Relaxed crystal structures

Cs4V2O7 (C2/m), relaxed in r2SCAN+U:
{"group": "C2/m", "cell": {"a": 11.073, "b": 6.739, "c": 7.839, "beta": 103.94}, "sites": [["Cs", "2a", 0, 0, 0], ["Cs", "2c", 0, 0, 0.5], ["Cs", "4i", 0.3264, 0, 0.2988], ["V", "4i", 0.3702, 0, 0.8057], ["O", "2b", 0, 0.5, 0], ["O", "4i", 0.232, 0, 0.859], ["O", "8j", 0.1157, 0.2957, 0.3127]]}

YScV2O8 (I-4m2), relaxed in r2SCAN+U:
{"group": "I-4m2", "cell": {"a": 6.968, "c": 6.191}, "sites": [["Y", "2a", 0, 0, 0], ["Sc", "2c", 0, 0.5, 0.25], ["V", "2b", 0, 0, 0.5], ["V", "2d", 0, 0.5, 0.75], ["O", "8i", 0.1923, 0, 0.6718], ["O", "8i", 0.3169, 0, 0.0684]]}
